Relaxed structures from a DFT study of these cases:
- tricarbonyl(cycloheptatriene)molybdenum adsorbed on a full inhibitor layer of (dimethylamino)trimethylsilane (bound by SiMe3(NMe2) + H* → SiC3H9* + C2H7N; 2.8 per nm²) on amorphous SiO2 with 4.1 OH per nm²
- the reaction O-H* + Mo(cht)(CO)3 → O-Mo(CO)3(cht·H)* (Mo(cht)(CO)3 = tricarbonyl(cycloheptatriene)molybdenum) at a full inhibitor layer of (dimethylamino)trimethylsilane (bound by SiMe3(NMe2) + H* → SiC3H9* + C2H7N; 2.8 per nm²) on amorphous SiO2 with 4.1 OH per nm²
- the reaction Mo(cht)(CO)3 → Mo(cht)(CO)2* + CO (Mo(cht)(CO)3 = tricarbonyl(cycloheptatriene)molybdenum) at a full inhibitor layer of (dimethylamino)trimethylsilane (bound by SiMe3(NMe2) + H* → SiC3H9* + C2H7N; 2.8 per nm²) on amorphous SiO2 with 4.1 OH per nm²
- tricarbonyl(cycloheptatriene)molybdenum adsorbed on a full inhibitor layer of (dimethylamino)trimethylsilane (bound by SiMe3(NMe2) + H* → SiC3H9* + C2H7N; 2.8 per nm²), less one molecule per cell, on amorphous SiO2 with 4.1 OH per nm²
- the reaction O-H* + Mo(cht)(CO)3 → O-Mo(CO)3(cht·H)* (Mo(cht)(CO)3 = tricarbonyl(cycloheptatriene)molybdenum) at a full inhibitor layer of (dimethylamino)trimethylsilane (bound by SiMe3(NMe2) + H* → SiC3H9* + C2H7N; 2.8 per nm²), less one molecule per cell, on amorphous SiO2 with 4.1 OH per nm²
- the reaction Mo(cht)(CO)3 → Mo(cht)(CO)2* + CO (Mo(cht)(CO)3 = tricarbonyl(cycloheptatriene)molybdenum) at a full inhibitor layer of (dimethylamino)trimethylsilane (bound by SiMe3(NMe2) + H* → SiC3H9* + C2H7N; 2.8 per nm²), less one molecule per cell, on amorphous SiO2 with 4.1 OH per nm²

They can include metastable forms and reference structures, such as a clean host or a free molecule. Learned potentials proposed many of the starting structures, and made any amorphous part.

A slab (C22H52MoO63Si33), relaxed in r2SCAN+rVV10 with the first 34 atoms held:
171
Lattice="12.0481 0 0 -0.1842 12.0409 0 0 0 30" pbc="T T F"
H 6.495 8.504 6
H 1.397 2.37 6.221
H 5.891 4.253 6.189
H 11.44 11.547 6.236
O 0.269 11.591 6.618
O 0.771 2.226 6.933
O 8.161 3.645 7.092
H 10.633 4.226 7.212
Si 6.606 3.958 7.436
Si 6.571 8.685 7.449
Si 0.771 0.764 7.654
O 7.192 10.182 7.744
H 2.94 4.14 7.884
Si 9.444 3.98 8.027
O 5.941 2.668 8.148
O 7.549 7.546 8.092
O 5.076 8.57 8.086
O 2.237 0.405 8.21
O 6.488 5.182 8.481
O 9.145 0.083 8.704
O 11.695 0.874 8.784
O 9.067 5.368 8.81
O 3.884 10.753 8.875
O 9.703 2.679 8.951
Si 7.654 6.183 8.968
Si 7.948 10.878 9.001
Si 3.326 0.06 9.346
Si 10.2 1.178 9.301
Si 4.285 9.267 9.312
O 8.806 9.659 9.647
O 2.968 8.441 9.835
O 6.863 11.426 10.101
O 5.329 9.28 10.562
O 2.308 11.819 10.685
Si 3.008 4.298 9.329
O 3.021 5.895 9.455
O 4.471 1.162 9.662
Si 5.357 2.517 9.657
O 4.373 3.742 9.99
O 1.796 3.602 10.153
O 7.299 6.454 10.516
Si 2.854 7.018 10.572
O 6.548 2.642 10.756
O 10.336 1.097 10.909
Si 9.214 9.491 11.214
O 1.413 6.771 11.277
O 10.685 10.046 11.512
O 11.749 3.253 11.581
O 4.145 7.029 11.574
Si 1.317 3.314 11.677
O 9.023 7.97 11.7
Si 7.111 11.479 11.718
O 9.049 3.179 11.764
Si 10.455 2.358 11.937
Si 7.689 7.081 11.939
Si 4.981 8.394 11.911
Si 7.601 2.466 11.968
Si 2.004 0.293 12.131
O 7.894 0.882 12.075
O 8.198 10.371 12.096
O 1.993 1.925 12.215
O 0.315 11.848 12.392
O 6.424 7.966 12.519
O 1.735 4.571 12.645
Si 1.187 6.11 12.752
Si 11.386 10.651 12.84
O 5.909 11.22 12.777
O 4.008 9.237 12.879
O 8.005 5.965 13.047
O 2.764 11.603 13.229
O 10.687 1.854 13.446
O 7.054 2.883 13.437
O 11.735 6.08 13.366
O 0.203 9.397 13.391
O 1.943 7.206 13.698
Si 3.364 10.272 13.943
O 10.326 11.314 13.899
Si 1.139 8.48 14.355
Si 5.916 11.332 14.419
Si 10.188 0.764 14.532
H 4.803 4.591 14.595
Si 8.328 6.205 14.631
H 4.094 2.973 14.696
H 6.683 7.701 14.686
O 6.067 0.856 14.803
O 8.638 1.164 14.834
Si 7.234 1.966 14.779
O 9.73 7.015 14.753
Si 11.256 6.521 14.88
O 2.283 9.496 14.863
O 4.516 10.737 14.954
H 1.95 0.74 15.054
O 7.109 10.538 15.144
C 4.348 3.865 15.275
O 7.111 7.072 15.278
O 0.11 7.793 15.395
O 8.59 4.863 15.45
H 1.418 2.329 15.59
H 3.413 4.298 15.641
H 7.904 4.228 15.725
O 10.934 0.895 15.941
C 1.672 1.322 15.934
O 11.483 5.314 15.908
H -0.059 10.264 15.95
O 6.954 2.925 16.058
H 9.734 9.628 16.176
H 2.559 1.386 16.566
Si 5.486 3.481 16.693
Si 0.246 0.522 16.819
H 8.815 8.257 16.775
Si 7.431 10.292 16.774
C 8.996 9.319 16.919
C 0.233 10.72 16.894
H 5.792 8.439 17.043
H 6.363 5.786 17.064
H 1.26 10.422 17.113
H 4.666 1.224 17.337
O 2.615 7.663 17.32
H 8.728 0.409 17.362
H 10.155 2.988 17.374
H 1.45 3.617 17.371
H 6.974 0.548 17.52
Si 11.494 5.082 17.549
C 5.994 9.387 17.545
H 5.081 9.986 17.534
C 5.865 5.022 17.664
H 11.633 10.301 17.663
C 7.638 11.919 17.662
C 4.818 2.181 17.837
H 1.888 5.273 17.795
H 9.182 4.37 17.872
H 9.434 9.465 17.91
C 10.149 3.88 18.003
C 1.163 4.477 17.977
H 4.913 5.449 17.998
H 11.823 7.497 18.062
H 3.853 2.494 18.248
H 10.141 7.022 18.293
C 11.175 6.697 18.426
C 2.555 8.08 18.391
H 6.473 4.81 18.546
C 0.039 1.115 18.569
H 6.241 9.169 18.588
H 5.494 2.014 18.68
H 0.033 2.195 18.682
H 7.713 11.713 18.734
H 11.16 0.719 18.992
H 10.233 3.564 19.046
H 1.238 4.176 19.025
H 0.868 0.714 19.159
O 3.213 11.576 19.166
H 11.348 6.588 19.502
H 5.267 7.267 19.599
C 3.027 10.512 19.582
H 3.973 5.351 20.094
C 0.726 9.38 20.194
O 11.699 9.801 20.188
Mo 2.588 8.726 20.272
C 4.6 7.352 20.45
H 1.687 5.723 20.601
C 3.864 6.105 20.874
H 5.482 9.213 20.935
C 2.397 6.399 21.06
C 4.719 8.495 21.217
H 4.3 5.683 21.788
C 1.896 7.286 21.991
H 0.834 7.229 22.211
C 3.823 8.935 22.246
C 2.575 8.394 22.597
H 4.094 9.858 22.747
H 2.006 8.956 23.329

A slab (C22H52MoO63Si33), relaxed in r2SCAN+rVV10 with the first 34 atoms held:
171
Lattice="12.0481 0 0 -0.1842 12.0409 0 0 0 30" pbc="T T F"
H 6.495 8.504 6
H 1.397 2.37 6.221
H 5.891 4.253 6.189
H 11.44 11.547 6.236
O 0.269 11.591 6.618
O 0.771 2.226 6.933
O 8.161 3.645 7.092
H 10.633 4.226 7.212
Si 6.606 3.958 7.436
Si 6.571 8.685 7.449
Si 0.771 0.764 7.654
O 7.192 10.182 7.744
H 2.94 4.14 7.884
Si 9.444 3.98 8.027
O 5.941 2.668 8.148
O 7.549 7.546 8.092
O 5.076 8.57 8.086
O 2.237 0.405 8.21
O 6.488 5.182 8.481
O 9.145 0.083 8.704
O 11.695 0.874 8.784
O 9.067 5.368 8.81
O 3.884 10.753 8.875
O 9.703 2.679 8.951
Si 7.654 6.183 8.968
Si 7.948 10.878 9.001
Si 3.326 0.06 9.346
Si 10.2 1.178 9.301
Si 4.285 9.267 9.312
O 8.806 9.659 9.647
O 2.968 8.441 9.835
O 6.863 11.426 10.101
O 5.329 9.28 10.562
O 2.308 11.819 10.685
Si 3.009 4.3 9.328
O 3.015 5.896 9.461
O 4.47 1.163 9.662
Si 5.355 2.518 9.655
O 4.374 3.745 9.989
O 1.797 3.594 10.143
O 7.296 6.45 10.516
Si 2.846 7.02 10.578
O 6.548 2.642 10.75
O 10.34 1.1 10.909
Si 9.211 9.493 11.217
O 1.404 6.765 11.283
O 10.683 10.037 11.535
O 11.75 3.264 11.569
O 4.136 7.034 11.58
O 9.051 3.188 11.745
Si 1.318 3.311 11.668
O 9.017 7.972 11.695
Si 7.11 11.487 11.718
Si 10.456 2.37 11.926
Si 7.683 7.086 11.937
Si 4.976 8.398 11.912
Si 7.606 2.474 11.959
Si 2 0.284 12.133
O 7.899 0.889 12.074
O 8.194 10.375 12.096
O 1.984 1.918 12.205
O 0.314 11.833 12.396
O 6.42 7.972 12.515
O 1.749 4.564 12.636
Si 1.194 6.1 12.761
O 5.901 11.24 12.769
O 4.012 9.252 12.877
Si 11.378 10.648 12.864
O 8.004 5.983 13.056
O 2.751 11.605 13.245
O 10.685 1.878 13.439
O 7.064 2.903 13.424
O 11.758 6.038 13.414
O 0.18 9.396 13.446
O 1.947 7.208 13.691
Si 3.364 10.275 13.95
O 10.318 11.341 13.903
Si 1.144 8.467 14.376
Si 5.909 11.362 14.411
Si 10.189 0.794 14.532
H 4.109 3.229 14.606
H 4.936 4.793 14.573
Si 8.34 6.258 14.631
H 1.522 1.481 14.689
O 9.754 7.05 14.741
H 6.73 7.803 14.706
O 6.057 0.888 14.785
O 8.64 1.197 14.845
Si 7.23 1.992 14.77
Si 11.262 6.505 14.914
O 2.303 9.473 14.868
O 4.517 10.755 14.955
O 7.113 10.587 15.131
C 4.414 4.081 15.219
O 7.151 7.155 15.281
O 0.15 7.753 15.435
O 8.576 4.919 15.464
H 3.505 4.573 15.579
H 7.887 4.271 15.697
C 1.618 1.673 15.759
O 10.953 0.937 15.932
H 1.472 2.749 15.896
H 0.155 10.417 15.917
H 2.64 1.425 16.047
O 6.937 2.961 16.037
O 11.384 5.303 15.968
H 9.339 8.812 16.252
H 9.912 10.47 16.375
Si 0.353 0.711 16.722
Si 5.485 3.578 16.65
C 9.228 9.741 16.808
Si 7.507 10.397 16.753
C 0.49 10.928 16.817
H 1.546 10.706 16.968
H 6.427 5.835 17.08
O 3.164 7.281 17.08
H 4.537 1.346 17.222
H 10.15 2.787 17.176
H 6.286 8.262 17.188
H 8.394 0.688 17.353
H 5.235 9.673 17.383
H 6.654 0.464 17.596
Si 10.98 5.112 17.572
C 6.243 9.288 17.552
H -0.07 10.501 17.65
C 4.688 2.296 17.736
H 8.874 3.862 17.735
C 5.954 5.055 17.677
H 9.09 6.72 17.721
C 7.444 12.02 17.671
H 9.54 9.567 17.841
C 9.926 3.606 17.86
H 1.259 4.311 18.005
H 10.636 7.53 18.02
H 3.706 2.647 18.069
H 5.044 5.485 18.104
C 10.07 6.613 18.192
C 3.085 7.692 18.152
C 0.24 1.301 18.482
H 6.626 4.781 18.496
C 0.562 5.005 18.481
H 1.033 5.99 18.498
H 5.291 2.101 18.626
H 0.193 2.381 18.595
H 6.416 9.281 18.632
H 7.614 11.806 18.732
H 10.064 3.237 18.879
H 1.135 0.942 19.002
H 11.42 0.863 18.98
O 3.369 11.27 19.003
H 9.912 6.526 19.272
C 3.251 10.18 19.373
H 0.414 4.682 19.517
O -0.055 9.042 19.726
H 5.937 7.315 19.758
C 1.063 8.756 19.799
Mo 2.972 8.347 20.029
H 2.63 5.237 20.336
H 5.015 5.205 20.358
C 5.183 7.321 20.536
C 3.122 6.026 20.891
C 4.625 5.998 20.993
H 5.626 9.342 20.991
C 4.985 8.499 21.225
C 2.331 6.826 21.69
H 1.273 6.594 21.755
H 4.94 5.779 22.02
C 3.908 8.785 22.133
C 2.733 8.042 22.341
H 3.945 9.75 22.625
H 1.987 8.511 22.972

A slab (C12H44O60Si33), relaxed in r2SCAN+rVV10 with the first 34 atoms held:
149
Lattice="12.0481 0 0 -0.1842 12.0409 0 0 0 27.5" pbc="T T F"
H 6.495 8.504 6
H 1.397 2.37 6.221
H 5.891 4.253 6.189
H 11.44 11.547 6.235
O 0.269 11.591 6.618
O 0.771 2.226 6.933
O 8.161 3.645 7.092
H 10.633 4.226 7.212
Si 6.606 3.958 7.436
Si 6.571 8.685 7.449
Si 0.771 0.764 7.654
O 7.192 10.182 7.743
H 2.94 4.14 7.884
Si 9.444 3.98 8.027
O 5.941 2.668 8.148
O 7.549 7.546 8.092
O 5.076 8.57 8.086
O 2.237 0.405 8.21
O 6.488 5.182 8.481
O 9.145 0.083 8.704
O 11.695 0.874 8.784
O 9.067 5.368 8.81
O 3.884 10.753 8.875
O 9.703 2.679 8.951
Si 7.654 6.183 8.968
Si 7.948 10.878 9
Si 3.326 0.06 9.347
Si 10.2 1.178 9.301
Si 4.285 9.267 9.312
O 8.806 9.659 9.647
O 2.968 8.441 9.835
O 6.863 11.426 10.101
O 5.329 9.28 10.562
O 2.308 11.819 10.685
Si 3.007 4.299 9.329
O 3.021 5.895 9.456
O 4.472 1.162 9.663
Si 5.357 2.518 9.658
O 4.371 3.741 9.989
O 1.792 3.605 10.152
O 7.298 6.458 10.515
Si 2.855 7.019 10.572
O 6.545 2.646 10.762
O 10.333 1.096 10.909
Si 9.211 9.49 11.214
O 1.413 6.775 11.278
O 10.683 10.048 11.503
O 11.747 3.249 11.583
O 4.143 7.03 11.576
Si 1.315 3.315 11.677
O 9.021 7.971 11.704
Si 7.109 11.478 11.718
O 9.048 3.176 11.77
Si 10.454 2.354 11.94
Si 7.688 7.08 11.941
Si 4.981 8.394 11.913
Si 7.599 2.466 11.975
Si 2.001 0.298 12.127
O 7.891 0.881 12.073
O 8.197 10.372 12.097
O 1.999 1.93 12.213
O 0.307 11.865 12.373
O 6.421 7.961 12.524
O 1.729 4.573 12.646
Si 1.184 6.112 12.749
Si 11.393 10.658 12.823
O 5.905 11.218 12.774
O 4.004 9.237 12.879
O 8.007 5.954 13.038
O 2.748 11.599 13.231
O 10.689 1.846 13.447
O 7.056 2.874 13.448
O 11.73 6.093 13.359
O 0.234 9.412 13.353
O 1.942 7.204 13.701
Si 3.359 10.273 13.943
O 10.341 11.303 13.899
Si 1.139 8.49 14.335
Si 5.914 11.327 14.417
Si 10.193 0.752 14.531
Si 8.339 6.151 14.626
H 6.658 7.6 14.745
O 6.067 0.85 14.805
O 8.639 1.132 14.822
Si 7.244 1.95 14.784
H 4.144 3.096 14.784
H 4.899 4.695 14.758
O 9.72 6.999 14.754
Si 11.255 6.536 14.874
O 2.284 9.491 14.872
H 1.886 0.786 14.993
O 4.509 10.742 14.951
O 7.1 10.524 15.14
O 7.101 6.958 15.311
C 4.426 3.951 15.404
O 8.65 4.789 15.396
O 0.094 7.829 15.373
H 1.402 2.368 15.59
H 7.971 4.176 15.73
H 3.504 4.39 15.797
O 10.932 0.885 15.944
C 1.658 1.351 15.898
O 11.525 5.351 15.914
O 6.997 2.888 16.083
H -0.052 10.239 16.086
H 9.731 9.631 16.176
H 2.575 1.391 16.486
H 8.812 8.242 16.738
Si 0.253 0.561 16.823
Si 5.565 3.453 16.786
Si 7.419 10.27 16.771
C 8.988 9.302 16.903
H 5.796 8.41 17.014
C 0.26 10.761 16.989
H 1.295 10.483 17.197
H 4.681 1.182 17.286
H 6.476 5.712 17.269
H 8.735 0.374 17.357
H 10.205 3.108 17.445
H 1.55 3.706 17.422
H 6.985 0.534 17.516
C 5.983 9.356 17.527
H 5.065 9.946 17.501
Si 11.582 5.18 17.565
H 1.968 5.399 17.693
C 7.64 11.895 17.659
C 4.842 2.105 17.847
H 11.685 10.383 17.802
H 9.27 4.517 17.928
C 6.055 4.891 17.852
H 9.413 9.43 17.902
C 1.266 4.607 17.967
C 10.226 4.008 18.062
H -0.026 7.574 18.084
H 3.877 2.433 18.245
H 10.302 7.206 18.199
H 5.177 5.275 18.379
C 11.302 6.819 18.404
C 0.063 1.225 18.55
H 0.116 2.307 18.626
H 6.785 4.586 18.606
H 6.206 9.124 18.573
H 5.49 1.881 18.697
H 7.711 11.69 18.732
H 11.16 0.901 18.98
H 1.39 4.41 19.035
H 10.308 3.708 19.11
H 0.863 0.805 19.168
H 11.392 6.699 19.488

A slab (C12H44O60Si33), relaxed in r2SCAN+rVV10 with the first 34 atoms held:
149
Lattice="12.0481 0 0 -0.1842 12.0409 0 0 0 27.5" pbc="T T F"
H 6.495 8.504 6
H 1.397 2.37 6.221
H 5.891 4.253 6.189
H 11.44 11.547 6.235
O 0.269 11.591 6.618
O 0.771 2.226 6.933
O 8.161 3.645 7.092
H 10.633 4.226 7.212
Si 6.606 3.958 7.436
Si 6.571 8.685 7.449
Si 0.771 0.764 7.654
O 7.192 10.182 7.743
H 2.94 4.14 7.884
Si 9.444 3.98 8.027
O 5.941 2.668 8.148
O 7.549 7.546 8.092
O 5.076 8.57 8.086
O 2.237 0.405 8.21
O 6.488 5.182 8.481
O 9.145 0.083 8.704
O 11.695 0.874 8.784
O 9.067 5.368 8.81
O 3.884 10.753 8.875
O 9.703 2.679 8.951
Si 7.654 6.183 8.968
Si 7.948 10.878 9
Si 3.326 0.06 9.347
Si 10.2 1.178 9.301
Si 4.285 9.267 9.312
O 8.806 9.659 9.647
O 2.968 8.441 9.835
O 6.863 11.426 10.101
O 5.329 9.28 10.562
O 2.308 11.819 10.685
Si 3.01 4.3 9.328
O 3.025 5.896 9.462
O 4.469 1.162 9.66
Si 5.357 2.516 9.657
O 4.372 3.74 9.991
O 1.791 3.607 10.146
O 7.307 6.475 10.508
Si 2.854 7.022 10.576
O 6.546 2.636 10.756
O 10.342 1.095 10.909
Si 9.189 9.497 11.223
O 1.405 6.77 11.273
O 10.658 10.067 11.516
O 11.745 3.262 11.58
O 4.131 7.037 11.59
Si 1.318 3.316 11.669
O 9.027 7.978 11.726
Si 7.096 11.5 11.717
O 9.043 3.184 11.762
Si 10.449 2.361 11.921
Si 7.698 7.074 11.947
Si 4.995 8.391 11.921
Si 7.59 2.467 11.98
Si 1.995 0.298 12.125
O 7.923 0.889 12.068
O 8.156 10.365 12.098
O 1.997 1.932 12.209
O 0.291 11.887 12.359
O 6.425 7.926 12.523
O 1.738 4.572 12.641
Si 1.185 6.108 12.744
O 5.858 11.311 12.743
Si 11.373 10.689 12.824
O 4.031 9.255 12.886
O 8.068 5.887 12.959
O 2.718 11.596 13.242
O 7.017 2.887 13.434
O 11.736 6.051 13.38
O 0.214 9.451 13.377
O 10.673 1.91 13.456
O 1.915 7.215 13.696
Si 3.37 10.282 13.946
O 10.318 11.359 13.88
H 9.957 3.863 14.252
Si 1.125 8.509 14.333
Si 5.9 11.404 14.391
Si 10.173 0.794 14.535
Si 8.578 5.666 14.48
O 9.165 4.172 14.701
O 6.076 0.91 14.825
O 8.633 1.18 14.845
Si 7.247 2.033 14.823
Si 11.314 6.483 14.915
O 9.723 6.76 14.864
O 2.3 9.475 14.864
O 4.507 10.799 14.948
H 1.926 1.174 15.031
H 4.127 3.395 15.025
O 7.114 10.573 15.017
H 4.739 5.034 15.165
H 6.539 5.471 15.323
O 0.068 7.839 15.365
O 7.362 5.932 15.507
H 1.237 2.674 15.655
C 4.419 4.164 15.747
O 10.946 0.925 15.928
C 1.604 1.684 15.942
O 11.691 5.311 15.943
H 9.485 8.846 15.928
H 0.181 10.421 16.003
O 6.99 2.948 16.115
H 3.511 4.471 16.274
H 6.417 7.883 16.364
H 9.86 10.506 16.39
H 2.491 1.817 16.562
C 9.243 9.641 16.632
Si 7.458 10.111 16.585
Si 0.281 0.711 16.816
C 0.477 10.935 16.915
Si 5.652 3.456 16.967
H 5.275 9.061 17.039
C 6.314 8.723 17.052
H 1.541 10.75 17.077
H 4.586 1.217 17.198
H 10.182 3.008 17.268
H 7.954 0.386 17.458
H 9.124 4.388 17.481
Si 11.439 5.147 17.587
H 9.525 9.309 17.634
H -0.079 10.473 17.733
C 7.176 11.551 17.732
H 6.125 11.842 17.747
H 1.469 3.787 17.812
C 10.054 3.933 17.83
H 6.688 5.565 17.804
C 4.842 2.041 17.866
H 9.942 7.084 17.898
H 11.625 7.581 18.101
H 6.538 8.357 18.058
C 6.202 4.693 18.24
H 1.743 5.497 18.156
H 3.924 2.396 18.345
C 1.045 4.666 18.299
C 10.91 6.782 18.304
C -0.012 1.261 18.569
H 5.493 1.656 18.653
H 11.929 2.332 18.709
H 5.339 5.034 18.818
H 7.45 11.267 18.752
H 9.926 3.68 18.886
H 6.903 4.226 18.936
H 11.136 0.777 18.959
H 0.831 0.923 19.18
H 0.987 4.465 19.371
H 10.797 6.693 19.388

A slab (C22H52MoO63Si33), relaxed in r2SCAN+rVV10 with the first 34 atoms held:
171
Lattice="12.0481 0 0 -0.1842 12.0409 0 0 0 30" pbc="T T F"
H 6.495 8.504 6
H 1.397 2.37 6.221
H 5.891 4.253 6.189
H 11.44 11.547 6.236
O 0.269 11.591 6.618
O 0.771 2.226 6.933
O 8.161 3.645 7.092
H 10.633 4.226 7.212
Si 6.606 3.958 7.436
Si 6.571 8.685 7.449
Si 0.771 0.764 7.654
O 7.192 10.182 7.744
H 2.94 4.14 7.884
Si 9.444 3.98 8.027
O 5.941 2.668 8.148
O 7.549 7.546 8.092
O 5.076 8.57 8.086
O 2.237 0.405 8.21
O 6.488 5.182 8.481
O 9.145 0.083 8.704
O 11.695 0.874 8.784
O 9.067 5.368 8.81
O 3.884 10.753 8.875
O 9.703 2.679 8.951
Si 7.654 6.183 8.968
Si 7.948 10.878 9.001
Si 3.326 0.06 9.346
Si 10.2 1.178 9.301
Si 4.285 9.267 9.312
O 8.806 9.659 9.647
O 2.968 8.441 9.835
O 6.863 11.426 10.101
O 5.329 9.28 10.562
O 2.308 11.819 10.685
Si 3.001 4.313 9.327
O 2.977 5.904 9.492
O 4.459 1.171 9.662
Si 5.346 2.525 9.655
O 4.367 3.757 9.98
O 1.787 3.604 10.135
O 7.32 6.477 10.508
Si 2.837 7.035 10.607
O 6.521 2.641 10.763
O 10.342 1.11 10.907
Si 9.221 9.499 11.216
O 1.401 6.799 11.348
O 11.737 3.305 11.543
O 10.688 10.077 11.52
O 4.134 7.042 11.599
O 9.012 3.199 11.716
Si 1.31 3.342 11.66
O 9.059 7.978 11.712
Si 7.11 11.479 11.722
Si 10.433 2.41 11.877
Si 7.716 7.09 11.942
Si 5.006 8.389 11.922
Si 7.574 2.465 11.976
Si 2.013 0.33 12.116
O 7.897 0.885 12.056
O 8.209 10.381 12.096
O 2.001 1.96 12.203
O 0.313 11.922 12.353
O 6.46 7.98 12.485
O 1.741 4.583 12.643
Si 1.196 6.114 12.821
Si 11.391 10.732 12.819
O 5.919 11.21 12.799
O 4.006 9.265 12.859
O 8.05 5.916 12.973
O 2.757 11.632 13.234
O 10.664 1.971 13.404
O 7.025 2.859 13.442
O 0.265 9.512 13.375
O 11.79 5.997 13.551
O 1.916 7.258 13.748
Si 3.396 10.309 13.909
O 10.363 11.423 13.882
H 10.077 3.967 14.254
Si 1.104 8.541 14.353
Si 5.975 11.314 14.448
Si 10.194 0.871 14.496
Si 8.573 5.665 14.488
H 4.198 3.158 14.63
H 5.122 4.66 14.559
O 9.241 4.197 14.668
O 6.119 0.828 14.828
O 8.638 1.139 14.816
Si 7.255 1.994 14.821
O 9.69 6.824 14.833
H 1.562 2.536 14.863
O 2.304 9.525 14.891
Si 11.267 6.543 15.028
O 5.289 7.241 14.975
O 4.523 10.75 14.978
H 1.069 11.763 15.037
O 7.158 10.469 15.115
C 4.533 4.02 15.216
H 6.608 6.306 15.342
O 0.025 7.93 15.387
H 3.645 4.578 15.52
O 7.37 5.721 15.535
C 4.608 7.868 15.721
O 10.966 1.168 15.86
C 1.275 2.771 15.893
H 0.681 3.684 15.877
H 10.11 9.562 15.872
O 6.988 2.867 16.133
C 1.131 11.833 16.123
O 11.525 5.49 16.205
H 2.196 2.987 16.434
H 2.19 11.876 16.383
H 0.702 10.921 16.545
H 10.127 11.206 16.541
Si 0.384 1.314 16.605
Si 7.83 10.201 16.628
C 9.685 10.22 16.631
Si 5.519 3.447 16.689
H 7.979 7.758 16.672
H 4.377 1.242 16.815
Mo 3.454 8.851 16.78
O 2.282 6.022 16.978
C 2.659 7.122 16.959
H 6.358 8.232 17.161
C 7.409 8.499 17.236
H 9.728 3.334 17.39
H 7.859 0.472 17.501
C 4.628 2.029 17.53
H 8.707 4.753 17.454
H 6.268 5.634 17.649
H 9.982 9.82 17.607
H 6.13 11.695 17.686
Si 11.079 5.374 17.817
C 7.21 11.556 17.753
C 9.579 4.283 17.912
H 9.881 7.546 17.863
H 3.705 2.379 18.001
C 5.779 4.731 18.007
H 3.988 11.397 18.165
H 5.253 1.599 18.317
H 1.015 3.939 18.345
H 11.596 7.731 18.26
H 7.713 8.417 18.285
C 0.02 1.344 18.43
H 4.797 4.997 18.413
C 10.715 7.101 18.406
H 5.554 9.578 18.524
C 4.5 9.368 18.634
C 3.587 10.484 18.605
H 1.75 11.432 18.648
H 11.651 0.375 18.723
H 11.335 2.11 18.683
H 6.375 4.319 18.826
H 4.881 7.308 18.815
H 7.451 11.333 18.797
C 0.425 4.699 18.853
C 4.084 8.04 18.884
C 2.264 10.517 18.921
H 0.912 1.525 19.034
H 9.335 4.064 18.956
H 1.102 5.506 19.134
H 0.418 9.575 19.362
H 10.464 7.107 19.471
C 2.975 7.599 19.731
H 0.015 4.26 19.767
C 1.431 9.63 19.787
H 3.068 6.568 20.063
C 1.877 8.25 20.129
H 1.274 10.187 20.726
H 1.182 7.707 20.763
C 4.977 10.068 21.751
O 3.909 10.293 22.027
